Relaxed structures: Cs2Al2As2O9

In Cs2Al2As2O9, one As atom in 8 was replaced by P or Sn. All runs used one cell of 60 atoms, in which the atoms and the lattice relaxed.

Cs2Al2As2O9 (P-1), relaxed in r2SCAN+D3(BJ)-ATM:
{"group": "P-1", "cell": {"a": 5.003, "b": 7.219, "c": 8.145, "alpha": 95.27, "beta": 107.11, "gamma": 108.13}, "sites": [["Al", "2i", 0.1684, 0.233, 0.9752], ["As", "2i", 0.3738, 0.6487, 0.2269], ["Cs", "2i", 0.2133, 0.801, 0.6546], ["O", "1a", 0, 0, 0], ["O", "2i", 0.0387, 0.6789, 0.1944], ["O", "2i", 0.2911, 0.3987, 0.1793], ["O", "2i", 0.4011, 0.2471, 0.5719], ["O", "2i", 0.4968, 0.2472, 0.9271]]}

P substituting for As in Cs2Al2As2O9 (P-1), 1 in 8, relaxed in PBEsol:
60
Lattice="7.728 6.8748 -0.0178 4.6751 -5.2547 -7.6142 -7.6176 1.6356 -7.6173" pbc="T T T"
O 4.778 3.295 -15.111
O 2.694 1.437 -14.692
O 0.241 0.73 -13.731
As 1.92 0.487 -13.493
Cs -0.305 -2.832 -12.625
Cs 2.465 4.073 -12.607
O 2.328 0.921 -11.955
O 2.097 -2.95 -10.902
O -0.173 4.047 -10.896
O 4.876 3.995 -10.91
Cs 4.743 0.844 -10.264
Cs -0.311 0.869 -10.322
As 2.519 -2.524 -9.367
As 5.279 4.411 -9.367
As 0.258 4.451 -9.357
O 4.199 -2.796 -9.142
O 6.952 4.139 -9.109
O 1.937 4.176 -9.131
O 2.27 -0.862 -9.034
O -2.7 -0.802 -9.01
O 7.239 -0.824 -8.987
O 0.023 6.113 -8.997
O 1.754 -3.477 -8.159
O -0.514 3.487 -8.166
O 4.489 3.463 -8.178
Al 5.011 -3.577 -7.773
Al 7.746 3.248 -7.799
Al -2.245 3.295 -7.792
Al 2.75 3.277 -7.838
O 2.411 1.618 -7.699
O -2.605 1.642 -7.626
O 7.326 1.614 -7.582
Al 2.066 -0.03 -7.47
Al -2.958 -0.01 -7.43
Al 6.998 -0.044 -7.399
Al -0.24 6.887 -7.409
O 0.343 -0.194 -7.057
O 3.036 6.673 -7.083
O 5.283 -0.275 -6.992
O 4.732 -2.649 -6.282
O 2.981 -0.855 -6.203
O -2.488 4.081 -6.208
O 2.498 4.052 -6.25
O 7.525 4.067 -6.23
O -2.129 -0.876 -6.127
O 0.575 5.979 -6.125
As -0.453 -1.147 -5.876
P 4.501 -1.139 -5.945
As 2.254 5.712 -5.894
Cs 0.039 2.41 -4.963
Cs 5.033 2.363 -5.021
O 4.866 -0.807 -4.527
O 2.67 6.116 -4.352
O -0.043 -0.732 -4.334
O 2.467 2.35 -3.26
Cs 2.405 -0.792 -2.677
Cs 5.076 6.041 -2.661
As 2.855 2.776 -1.716
O 4.536 2.543 -1.462
O 2.076 1.816 -0.526

Sn substituting for As in Cs2Al2As2O9 (P-1), 1 in 8, spin-polarized, relaxed in HSE06:
60
Lattice="7.9213 6.9715 -0.0081 4.7873 -5.3348 -7.786 -7.7935 1.631 -7.7651" pbc="T T T"
O 2.871 1.374 -15.03
O 0.426 0.777 -14.073
As 2.074 0.434 -13.861
Cs -0.231 -2.891 -12.796
Cs 2.48 3.993 -12.836
O 2.523 0.802 -12.33
O -2.578 0.707 -11.935
O -0.151 3.91 -11.104
O 4.99 4.06 -11.069
O 2.245 -2.75 -10.982
Cs 4.939 0.82 -10.487
Cs 0.019 0.765 -10.374
As 0.215 4.336 -9.566
As 5.353 4.435 -9.517
As 2.622 -2.412 -9.425
O 1.864 4.05 -9.272
O -2.794 -0.887 -9.18
O 6.997 4.117 -9.223
O -0.032 5.98 -9.249
O 4.264 -2.721 -9.121
O 7.458 -0.872 -9.088
O 2.412 -0.777 -9.014
O -0.628 3.422 -8.416
O 4.484 3.492 -8.4
O 1.748 -3.356 -8.325
Al 5.15 -3.794 -8.018
Al -2.344 3.266 -7.995
Al 2.773 3.291 -7.963
Al 7.959 3.336 -7.965
O -2.703 1.626 -7.785
O 7.784 1.657 -7.826
O 2.388 1.668 -7.661
Al -0.226 6.883 -7.733
Al -3.046 -0.025 -7.645
Al 7.328 0.042 -7.555
Al 2.049 0.015 -7.447
O 3.155 6.756 -7.278
O 0.296 -0.209 -7.207
O 5.669 0.017 -7.018
O 4.931 -3.188 -6.386
O -2.188 -0.904 -6.379
O -2.522 4.122 -6.443
O 2.559 4.191 -6.444
O 7.654 4.166 -6.42
O 0.678 6.132 -6.423
Sn 4.672 -1.314 -6.074
As -0.538 -1.16 -6.072
O 2.816 -0.819 -6.123
As 2.321 5.839 -6.122
Cs 0.044 2.492 -5.063
Cs 5.134 2.568 -5.075
O 2.698 6.252 -4.582
O -0.207 -0.752 -4.522
O 2.501 2.51 -3.272
Cs 2.183 -0.766 -2.734
Cs 5.145 6.258 -2.687
As 2.9 2.832 -1.716
O 4.551 2.511 -1.469
O 2.073 1.834 -0.621
O -0.003 -0.11 -0.367

Sn substituting for As in Cs2Al2As2O9 (P-1), 1 in 8, spin-polarized, relaxed in PBEsol:
60
Lattice="7.7925 6.9372 -0.0054 4.7164 -5.3192 -7.6511 -7.6643 1.6171 -7.6158" pbc="T T T"
O 2.736 1.397 -14.754
O 0.275 0.709 -13.815
As 1.955 0.43 -13.567
Cs -0.219 -2.917 -12.587
Cs 2.486 3.984 -12.624
O 2.363 0.832 -12.02
O 2.214 -2.822 -10.85
O -0.104 3.844 -10.919
O 4.91 3.978 -10.893
Cs -0.218 0.769 -10.206
Cs 4.796 0.812 -10.25
As 0.258 4.323 -9.383
As 2.62 -2.417 -9.303
As 5.301 4.398 -9.347
O 7.434 -0.875 -9.071
O 1.941 4.13 -9.101
O 6.984 4.157 -9.101
O -0.064 5.978 -9.096
O 4.295 -2.677 -9.035
O -2.758 -0.877 -9.018
O 2.359 -0.76 -8.938
O -0.52 3.379 -8.18
O 4.504 3.433 -8.168
O 1.817 -3.36 -8.122
Al 5.116 -3.75 -7.868
Al -2.262 3.241 -7.819
Al 2.767 3.291 -7.778
Al 7.876 3.316 -7.823
O 7.681 1.629 -7.743
O -2.614 1.594 -7.589
Al -0.262 6.849 -7.554
Al -3.006 -0.055 -7.455
Al 7.18 0.01 -7.533
O 2.333 1.663 -7.522
Al 1.993 -0.002 -7.352
O 5.468 -0.008 -7.18
O 0.231 -0.232 -7.121
O 3.043 6.746 -7.119
O -2.509 4.09 -6.266
O 4.905 -3.147 -6.227
O 2.532 4.141 -6.228
O 7.55 4.084 -6.242
O 0.577 6.046 -6.219
O 5.58 5.968 -6.167
O 2.72 -0.864 -6.004
As -0.528 -1.19 -5.911
Sn 4.641 -1.245 -5.939
As 2.249 5.803 -5.926
Cs 0.064 2.432 -4.997
Cs 5.104 2.454 -4.987
O -0.145 -0.741 -4.372
O 2.628 6.255 -4.385
O 4.967 -0.624 -4.097
O 2.491 2.38 -3.303
Cs 2.247 -0.816 -2.647
Cs 5.083 6.23 -2.631
As 2.922 2.778 -1.759
O 4.596 2.476 -1.528
O 2.134 1.805 -0.586
O -0.006 -0.087 -0.313

Sn substituting for As in Cs2Al2As2O9 (P-1), 1 in 8, spin-polarized, relaxed in r2SCAN:
60
Lattice="7.8344 6.941 -0.0044 4.7304 -5.3105 -7.6831 -7.7024 1.6135 -7.6566" pbc="T T T"
O 2.764 1.389 -14.796
O 0.308 0.736 -13.868
As 1.971 0.424 -13.633
Cs 2.474 3.997 -12.691
Cs -0.207 -2.911 -12.646
O 2.394 0.786 -12.091
O -2.719 0.915 -11.775
O -0.131 3.88 -10.962
O 2.247 -2.771 -10.872
O 4.944 4.031 -10.946
Cs 4.842 0.797 -10.3
Cs -0.128 0.75 -10.228
As 0.237 4.334 -9.43
As 5.325 4.411 -9.398
As 2.63 -2.405 -9.32
O 1.908 4.132 -9.15
O 6.989 4.134 -9.133
O -0.079 5.972 -9.113
O 4.287 -2.673 -9.016
O -2.756 -0.882 -9.046
O 7.452 -0.886 -9.05
O 2.374 -0.769 -8.925
O 4.491 3.454 -8.255
O 1.797 -3.356 -8.185
O -0.551 3.391 -8.249
Al 5.138 -3.759 -7.892
Al -2.28 3.233 -7.872
Al 2.765 3.293 -7.854
Al 7.91 3.316 -7.868
O 7.722 1.637 -7.762
O -2.635 1.593 -7.637
O 2.326 1.675 -7.601
Al -0.263 6.85 -7.581
Al -3.019 -0.051 -7.499
Al 7.228 0.028 -7.533
Al 1.991 0.025 -7.367
O 3.082 6.734 -7.152
O 0.24 -0.216 -7.128
O 5.528 0.021 -7.147
O 4.934 -3.133 -6.262
O -2.528 4.092 -6.334
O 2.544 4.149 -6.313
O 7.588 4.113 -6.309
O 0.614 6.055 -6.274
O 5.629 5.985 -6.224
As -0.535 -1.184 -5.954
Sn 4.62 -1.248 -6.027
O 2.741 -0.795 -6.017
As 2.273 5.795 -5.983
Cs 0.057 2.463 -5.028
Cs 5.106 2.531 -5.032
O -0.166 -0.772 -4.412
O 2.656 6.212 -4.445
O 2.494 2.419 -3.289
Cs 2.213 -0.846 -2.639
Cs 5.11 6.215 -2.637
As 2.924 2.778 -1.747
O 4.585 2.462 -1.519
O 2.126 1.799 -0.602
O -0.009 -0.093 -0.293

Sn substituting for As in Cs2Al2As2O9 (P-1), 1 in 8, spin-polarized, relaxed in r2SCAN+D3(BJ)-ATM:
60
Lattice="7.8378 6.9229 0.0538 4.7057 -5.3311 -7.6277 -7.7058 1.5446 -7.5765" pbc="T T T"
O 2.741 1.278 -14.669
O 0.325 0.626 -13.65
As 1.994 0.321 -13.471
Cs -0.239 -2.962 -12.561
Cs 2.437 3.868 -12.543
O 2.472 0.699 -11.95
O -2.576 0.695 -11.588
O -0.145 3.779 -10.861
O 2.182 -2.78 -10.798
O 4.939 3.977 -10.838
Cs -0.016 0.667 -10.114
Cs 4.855 0.746 -10.147
As 2.604 -2.447 -9.25
As 0.239 4.237 -9.336
As 5.319 4.365 -9.292
O 1.909 4.018 -9.065
O 4.268 -2.727 -8.998
O -2.785 -0.907 -9.022
O 6.983 4.101 -9.011
O -0.061 5.876 -9.024
O 7.361 -0.895 -8.888
O 2.383 -0.819 -8.812
O 1.779 -3.413 -8.121
O -0.553 3.309 -8.148
O 4.495 3.408 -8.143
Al 5.101 -3.799 -7.852
Al -2.283 3.179 -7.782
Al 2.771 3.22 -7.746
Al 7.889 3.276 -7.736
O -2.683 1.55 -7.577
O 7.667 1.604 -7.604
Al -3.054 -0.094 -7.465
O 2.364 1.6 -7.468
Al -0.259 6.754 -7.495
Al 1.98 -0.042 -7.255
Al 7.195 -0.007 -7.349
O 0.218 -0.236 -7.059
O 3.051 6.655 -7.078
O 5.512 -0.014 -6.877
O 4.848 -3.214 -6.223
O -2.495 4.01 -6.225
O 2.537 4.082 -6.213
O 7.58 4.079 -6.182
O 0.597 5.966 -6.172
O 5.597 5.914 -6.14
Sn 4.557 -1.348 -5.872
As -0.572 -1.204 -5.897
O 2.68 -0.901 -5.909
As 2.26 5.726 -5.89
Cs 0.04 2.439 -4.946
Cs 5.072 2.505 -4.946
O -0.234 -0.772 -4.354
O 2.654 6.161 -4.359
O 2.478 2.47 -3.229
Cs 2.189 -0.796 -2.646
Cs 5.078 6.183 -2.546
As 2.906 2.807 -1.683
O 4.576 2.53 -1.469
O 2.124 1.796 -0.556
O -0.002 -0.111 -0.359
